Relaxed structures: I-42d ZnSnP2(101) on P63mc InN(11-20)

2 cells of ZnSnP2(101) on 2 of InN(11-20), with [010] along [0001]; the film is strained by +1.6% and −2.8% in the plane and +0.2% along its normal. The learned potential PET-MAD placed the film on the substrate, for up to three pairs of terminations. DFT then relaxed up to 6 Å on each side of the interface, with the rest of the substrate held and the rest of the film rigid, and the same atoms of each slab alone.

The interface (52 In, 52 N, 40 P, 20 Sn and 20 Zn atoms), relaxed in r2SCAN+rVV10:
184
Lattice="5.723 0 0 0 12.2644 0 0 0 60.48" pbc="T T F"
N 0.712 1.997 6.606
N 3.573 4.13 6.609
N 0.712 8.13 6.606
N 3.573 10.263 6.609
In 2.737 2.245 6.855
In 5.599 3.882 6.858
In 2.737 8.377 6.855
In 5.599 10.014 6.858
In 0.01 0.993 8.358
N 3.57 1.031 8.403
N 0.709 5.1 8.404
In 2.872 5.137 8.36
In 0.01 7.125 8.358
N 3.57 7.163 8.403
N 0.709 11.232 8.404
In 2.872 11.269 8.36
N 0.695 2.032 10.159
In 2.865 2.053 10.197
In 0.003 4.077 10.198
N 3.556 4.099 10.16
N 0.695 8.164 10.159
In 2.865 8.185 10.197
In 0.003 10.209 10.198
N 3.556 10.231 10.16
In 0.011 1.022 11.939
N 3.566 1.022 11.939
N 0.705 5.11 11.939
In 2.872 5.11 11.939
In 0.011 7.154 11.939
N 3.566 7.154 11.939
N 0.705 11.242 11.939
In 2.872 11.242 11.939
N 0.705 2.044 13.709
In 2.872 2.044 13.709
In 0.011 4.088 13.709
N 3.566 4.088 13.709
N 0.705 8.176 13.709
In 2.872 8.176 13.709
In 0.011 10.22 13.709
N 3.566 10.22 13.709
In 0.011 1.022 15.479
N 3.566 1.022 15.479
N 0.705 5.11 15.479
In 2.872 5.11 15.479
In 0.011 7.154 15.479
N 3.566 7.154 15.479
N 0.705 11.242 15.479
In 2.872 11.242 15.479
N 0.705 2.044 17.25
In 2.872 2.044 17.25
In 0.011 4.088 17.25
N 3.566 4.088 17.25
N 0.705 8.176 17.25
In 2.872 8.176 17.25
In 0.011 10.22 17.25
N 3.566 10.22 17.25
In 0.011 1.022 19.02
N 3.566 1.022 19.02
N 0.705 5.11 19.02
In 2.872 5.11 19.02
In 0.011 7.154 19.02
N 3.566 7.154 19.02
N 0.705 11.242 19.02
In 2.872 11.242 19.02
N 0.705 2.044 20.79
In 2.872 2.044 20.79
In 0.011 4.088 20.79
N 3.566 4.088 20.79
N 0.705 8.176 20.79
In 2.872 8.176 20.79
In 0.011 10.22 20.79
N 3.566 10.22 20.79
In 0.011 1.022 22.56
N 3.566 1.022 22.56
N 0.705 5.11 22.56
In 2.872 5.11 22.56
In 0.011 7.154 22.56
N 3.566 7.154 22.56
N 0.705 11.242 22.56
In 2.872 11.242 22.56
N 0.726 2.143 24.263
In 2.886 2.073 24.317
In 0.019 10.129 24.277
N 3.579 10.114 24.28
N 3.569 4.114 24.356
In 0.01 4.175 24.355
N 0.701 8.088 24.396
In 2.872 8.077 24.375
In 0.021 1.023 25.907
N 0.735 11.288 25.92
N 3.588 0.914 25.987
In 2.866 11.163 25.99
In 2.896 5.001 26.22
N 0.721 5.118 26.194
N 3.593 7.061 26.173
In 0.045 7.21 26.303
N 0.757 1.838 27.845
N 3.562 3.739 27.822
In 0.028 3.94 27.838
In 5.708 10.612 27.797
In 3.003 1.632 27.945
In 2.894 8.107 27.902
N 0.757 8.526 27.87
N 3.557 10.195 27.857
P 5.468 0.846 28.882
P 2.776 10.937 29.238
Zn 3.54 3.881 29.79
Zn 1.044 9.164 29.783
P 5.436 5.24 30.07
Sn 3.778 7.163 30.523
Sn 1.181 0.469 31.012
P 2.427 2.697 31.393
P 5.323 8.883 31.509
Sn 3.669 10.849 31.786
Sn 0.985 4.598 32.116
P 2.483 6.521 32.66
P 5.165 0.339 32.811
Zn 3.814 2.172 33.259
Zn 0.999 8.256 33.314
P 2.301 10.122 33.847
P 5.109 4.007 33.93
Zn 3.799 5.864 34.523
Zn 0.933 11.919 34.528
P 2.39 1.491 35.043
P 5.252 7.623 35.043
Sn 0.939 3.382 35.789
Sn 3.8 9.514 35.789
P 2.507 5.222 36.417
P 5.368 11.354 36.417
Sn 3.801 0.929 37.049
Sn 0.94 7.061 37.049
P 5.25 2.822 37.791
P 2.389 8.954 37.791
Zn 3.799 4.606 38.308
Zn 0.938 10.738 38.308
P 2.268 0.312 38.942
P 5.13 6.444 38.942
Zn 0.936 2.151 39.575
Zn 3.797 8.283 39.575
P 2.39 3.936 40.092
P 5.252 10.068 40.092
Sn 0.939 5.826 40.837
Sn 3.8 11.959 40.837
P 5.368 1.535 41.465
P 2.507 7.667 41.465
Sn 3.801 3.373 42.098
Sn 0.94 9.506 42.098
P 5.25 5.267 42.84
P 2.389 11.399 42.84
Zn 0.938 0.919 43.357
Zn 3.799 7.051 43.357
P 2.268 2.757 43.99
P 5.13 8.889 43.99
Zn 0.936 4.596 44.624
Zn 3.797 10.728 44.624
P 5.252 0.248 45.14
P 2.39 6.38 45.14
Sn 3.8 2.139 45.886
Sn 0.939 8.271 45.886
P 5.368 3.979 46.514
P 2.507 10.111 46.514
Sn 3.801 5.818 47.146
Sn 0.94 11.95 47.146
P 2.389 1.579 47.888
P 5.25 7.711 47.888
Zn 0.938 3.363 48.405
Zn 3.799 9.495 48.405
P 2.228 5.206 49.036
P 5.137 11.357 49.052
Zn 3.845 0.979 49.669
Zn 0.849 7.016 49.721
P 2.381 8.813 50.085
P 5.289 2.729 50.233
Sn 1.091 10.761 50.857
Sn 3.646 4.486 51.007
P 2.655 0.357 51.637
P 5.082 6.456 51.55
Sn 3.618 8.409 52.225
Sn 0.789 2.062 52.405
Zn 4.712 12.261 52.889
Zn 1.111 6.182 53.041
P 5.683 9.86 52.981
P 2.294 4.099 53.107
P 1.559 8.454 53.862

The strained slab of I-42d ZnSnP2(101) alone (40 P, 20 Sn and 20 Zn atoms), relaxed in r2SCAN+rVV10:
80
Lattice="5.723 0 0 0 12.2644 0 0 0 38.4" pbc="T T F"
P 4.641 0.532 6.827
P 5.355 4.89 7.522
Zn 4.205 2.8 7.653
P 3.043 11.39 7.712
Zn 2.072 8.963 7.763
Sn 3.872 6.926 8.257
Sn 0.971 0.572 8.471
P 0.01 8.635 9.005
P 2.439 2.528 9.105
Sn 0.991 4.504 9.638
Sn 4.203 10.502 9.828
P 2.636 6.254 10.419
P 5.497 0.17 10.625
Zn 3.933 1.961 10.948
Zn 1.179 8 10.981
P 5.309 3.78 11.61
P 2.507 9.868 11.587
Zn 3.993 5.612 12.242
Zn 1.224 11.718 12.31
P 2.6 1.278 12.771
P 5.462 7.41 12.771
Sn 1.149 3.169 13.517
Sn 4.01 9.301 13.517
P 2.717 5.009 14.145
P 5.578 11.141 14.145
Sn 4.011 0.716 14.777
Sn 1.15 6.848 14.777
P 5.46 2.609 15.52
P 2.599 8.742 15.52
Zn 4.009 4.393 16.036
Zn 1.147 10.525 16.036
P 2.478 0.099 16.67
P 5.34 6.231 16.67
Zn 1.146 1.938 17.303
Zn 4.008 8.071 17.303
P 2.6 3.723 17.82
P 5.462 9.855 17.82
Sn 1.149 5.614 18.565
Sn 4.01 11.746 18.565
P 5.578 1.322 19.193
P 2.717 7.454 19.193
Sn 4.011 3.161 19.826
Sn 1.15 9.293 19.826
P 5.46 5.054 20.568
P 2.599 11.186 20.568
Zn 1.147 0.706 21.085
Zn 4.009 6.838 21.085
P 2.478 2.544 21.718
P 5.34 8.676 21.718
Zn 1.146 4.383 22.352
Zn 4.008 10.515 22.352
P 5.462 0.035 22.868
P 2.6 6.167 22.868
Sn 4.01 1.926 23.614
Sn 1.149 8.058 23.614
P 5.578 3.766 24.242
P 2.717 9.899 24.242
Sn 4.011 5.605 24.874
Sn 1.15 11.737 24.874
P 2.599 1.366 25.617
P 5.46 7.499 25.617
Zn 1.147 3.15 26.133
Zn 4.009 9.283 26.133
P 2.438 4.993 26.765
P 5.347 11.144 26.78
Zn 4.055 0.766 27.398
Zn 1.059 6.803 27.45
P 2.591 8.6 27.813
P 5.499 2.517 27.962
Sn 1.301 10.548 28.585
Sn 3.856 4.273 28.735
P 5.292 6.243 29.278
P 2.865 0.144 29.365
Sn 3.828 8.197 29.954
Sn 1 1.849 30.134
Zn 4.922 12.048 30.617
P 0.17 9.647 30.709
P 2.504 3.886 30.835
Zn 1.321 5.969 30.77
P 1.769 8.241 31.59

The interface (52 In, 52 N, 40 P, 20 Sn and 20 Zn atoms), relaxed in r2SCAN+rVV10:
184
Lattice="5.723 0 0 0 12.2644 0 0 0 61.44" pbc="T T F"
N 0.712 1.997 6.82
N 3.573 4.13 6.823
N 0.712 8.13 6.82
N 3.573 10.263 6.823
In 2.737 2.245 7.069
In 5.599 3.882 7.072
In 2.737 8.377 7.069
In 5.599 10.014 7.072
In 0.01 0.993 8.572
N 3.57 1.031 8.617
N 0.709 5.1 8.618
In 2.872 5.137 8.574
In 0.01 7.125 8.572
N 3.57 7.163 8.617
N 0.709 11.232 8.618
In 2.872 11.269 8.574
N 0.695 2.032 10.373
In 2.865 2.053 10.411
In 0.003 4.077 10.412
N 3.556 4.099 10.374
N 0.695 8.164 10.373
In 2.865 8.185 10.411
In 0.003 10.209 10.412
N 3.556 10.231 10.374
In 0.011 1.022 12.153
N 3.566 1.022 12.153
N 0.705 5.11 12.153
In 2.872 5.11 12.153
In 0.011 7.154 12.153
N 3.566 7.154 12.153
N 0.705 11.242 12.153
In 2.872 11.242 12.153
N 0.705 2.044 13.923
In 2.872 2.044 13.923
In 0.011 4.088 13.923
N 3.566 4.088 13.923
N 0.705 8.176 13.923
In 2.872 8.176 13.923
In 0.011 10.22 13.923
N 3.566 10.22 13.923
In 0.011 1.022 15.693
N 3.566 1.022 15.693
N 0.705 5.11 15.693
In 2.872 5.11 15.693
In 0.011 7.154 15.693
N 3.566 7.154 15.693
N 0.705 11.242 15.693
In 2.872 11.242 15.693
N 0.705 2.044 17.463
In 2.872 2.044 17.463
In 0.011 4.088 17.463
N 3.566 4.088 17.463
N 0.705 8.176 17.463
In 2.872 8.176 17.463
In 0.011 10.22 17.463
N 3.566 10.22 17.463
In 0.011 1.022 19.234
N 3.566 1.022 19.234
N 0.705 5.11 19.234
In 2.872 5.11 19.234
In 0.011 7.154 19.234
N 3.566 7.154 19.234
N 0.705 11.242 19.234
In 2.872 11.242 19.234
N 0.705 2.044 21.004
In 2.872 2.044 21.004
In 0.011 4.088 21.004
N 3.566 4.088 21.004
N 0.705 8.176 21.004
In 2.872 8.176 21.004
In 0.011 10.22 21.004
N 3.566 10.22 21.004
In 0.011 1.022 22.774
N 3.566 1.022 22.774
N 0.705 5.11 22.774
In 2.872 5.11 22.774
In 0.011 7.154 22.774
N 3.566 7.154 22.774
N 0.705 11.242 22.774
In 2.872 11.242 22.774
N 0.679 2.065 24.549
In 2.847 2.073 24.506
In 5.698 4.11 24.532
N 0.734 8.165 24.521
N 3.606 10.187 24.493
N 3.534 4.109 24.571
In 2.898 8.146 24.577
In 0.046 10.197 24.553
In 5.68 0.971 26.241
N 3.516 0.982 26.255
N 0.682 5.124 26.295
In 2.925 11.164 26.264
N 0.771 11.263 26.327
In 2.842 5.159 26.359
In 0.052 7.209 26.352
N 3.615 7.158 26.365
In 2.711 2.01 27.942
In 5.624 4.221 28.027
N 0.876 8.146 28.024
N 3.822 10.194 27.954
N 0.506 2.055 28.105
N 3.429 3.995 28.051
In 0.229 10.084 28.09
In 2.958 8.187 28.196
Zn 3.856 11.72 29.164
P 5.11 1.449 29.313
Zn 3.588 3.739 30.058
P 5.299 5.281 30.373
P 1.974 11.264 30.376
Sn 3.727 7.279 30.777
Sn 0.776 0.946 31.343
P 5.31 9.082 31.525
P 2.345 2.847 31.767
Sn 3.615 10.695 32.329
Sn 0.897 4.786 32.415
P 2.364 6.719 32.932
P 4.97 0.407 33.19
Zn 0.743 8.409 33.489
Zn 3.697 2.308 33.639
P 4.987 4.177 34.223
P 2.069 10.226 34.246
Zn 3.631 6.034 34.823
Zn 0.807 12.096 34.881
P 2.238 1.652 35.368
P 5.099 7.784 35.368
Sn 0.787 3.543 36.114
Sn 3.648 9.675 36.114
P 2.355 5.383 36.742
P 5.216 11.516 36.742
Sn 3.649 1.09 37.374
Sn 0.787 7.222 37.374
P 5.098 2.983 38.117
P 2.237 9.116 38.117
Zn 3.647 4.767 38.633
Zn 0.785 10.9 38.633
P 2.116 0.473 39.267
P 4.978 6.606 39.267
Zn 0.784 2.312 39.9
Zn 3.645 8.445 39.9
P 2.238 4.097 40.417
P 5.099 10.229 40.417
Sn 0.787 5.988 41.162
Sn 3.648 12.12 41.162
P 5.216 1.696 41.79
P 2.355 7.828 41.79
Sn 3.649 3.535 42.423
Sn 0.787 9.667 42.423
P 5.098 5.428 43.165
P 2.237 11.56 43.165
Zn 0.785 1.08 43.682
Zn 3.647 7.212 43.682
P 2.116 2.918 44.315
P 4.978 9.05 44.315
Zn 0.784 4.757 44.949
Zn 3.645 10.889 44.949
P 5.099 0.409 45.465
P 2.238 6.542 45.465
Sn 3.648 2.3 46.211
Sn 0.787 8.432 46.211
P 5.216 4.141 46.839
P 2.355 10.273 46.839
Sn 3.649 5.979 47.471
Sn 0.787 12.112 47.471
P 2.237 1.741 48.214
P 5.098 7.873 48.214
Zn 0.785 3.525 48.73
Zn 3.647 9.657 48.73
P 4.961 11.51 49.343
P 2.125 5.375 49.374
Zn 3.586 1.016 50.042
Zn 0.812 7.246 49.997
P 5.025 2.858 50.472
P 2.239 9.045 50.514
Sn 3.685 4.816 51.293
Sn 0.771 10.955 51.255
P 5.218 6.684 51.893
P 2.42 0.4 52.057
Sn 1.094 2.433 52.104
Sn 3.646 8.555 52.564
P 2.359 4.138 53.349
P 4.999 10.578 53.268
Zn 1.219 6.18 53.394
Zn 0.832 9.199 54.106
P 2.43 7.762 54.612

The strained slab of I-42d ZnSnP2(101) alone (40 P, 20 Sn and 20 Zn atoms), relaxed in r2SCAN+rVV10:
80
Lattice="5.723 0 0 0 12.2644 0 0 0 40.32" pbc="T T F"
P 5.307 1.763 7.322
Zn 3.722 0.305 7.821
Zn 4.105 3.324 8.574
P 5.238 5.369 8.605
P 2.161 11.207 8.677
Sn 0.797 0.964 9.371
Sn 4 7.074 9.882
P 5.302 9.121 9.895
P 2.371 2.831 10.056
Sn 0.835 4.7 10.659
Sn 3.647 10.838 10.697
P 5.111 0.491 11.429
P 2.178 6.657 11.488
Zn 0.738 8.5 11.915
Zn 3.676 2.278 11.959
P 5 4.141 12.572
P 2.108 10.283 12.602
Zn 3.676 5.979 13.244
Zn 0.787 12.133 13.216
P 2.243 1.654 13.738
P 5.104 7.786 13.738
Sn 0.791 3.545 14.484
Sn 3.653 9.677 14.484
P 2.36 5.385 15.112
P 5.221 11.517 15.112
Sn 3.654 1.092 15.744
Sn 0.792 7.224 15.744
P 5.103 2.985 16.487
P 2.241 9.117 16.487
Zn 3.652 4.769 17.003
Zn 0.79 10.901 17.003
P 2.121 0.475 17.637
P 4.983 6.607 17.637
Zn 0.789 2.314 18.27
Zn 3.65 8.446 18.27
P 2.243 4.099 18.787
P 5.104 10.231 18.787
Sn 0.791 5.989 19.532
Sn 3.653 12.121 19.532
P 5.221 1.698 20.16
P 2.36 7.83 20.16
Sn 3.654 3.536 20.793
Sn 0.792 9.669 20.793
P 5.103 5.43 21.535
P 2.241 11.562 21.535
Zn 0.79 1.081 22.052
Zn 3.652 7.214 22.052
P 2.121 2.92 22.685
P 4.983 9.052 22.685
Zn 0.789 4.759 23.319
Zn 3.65 10.891 23.319
P 5.104 0.411 23.835
P 2.243 6.543 23.835
Sn 3.653 2.302 24.581
Sn 0.791 8.434 24.581
P 5.221 4.142 25.209
P 2.36 10.274 25.209
Sn 3.654 5.981 25.841
Sn 0.792 12.113 25.841
P 2.241 1.742 26.583
P 5.103 7.874 26.583
Zn 0.79 3.526 27.1
Zn 3.652 9.658 27.1
P 2.13 5.376 27.743
P 4.965 11.511 27.713
Zn 3.591 1.017 28.412
Zn 0.817 7.247 28.367
P 5.03 2.86 28.841
P 2.244 9.047 28.884
Sn 0.776 10.956 29.624
Sn 3.69 4.817 29.663
P 5.223 6.686 30.263
P 2.425 0.402 30.426
Sn 1.099 2.434 30.474
Sn 3.651 8.556 30.934
P 5.004 10.579 31.638
P 2.364 4.139 31.718
Zn 1.224 6.182 31.764
Zn 0.837 9.2 32.475
P 2.435 7.763 32.982
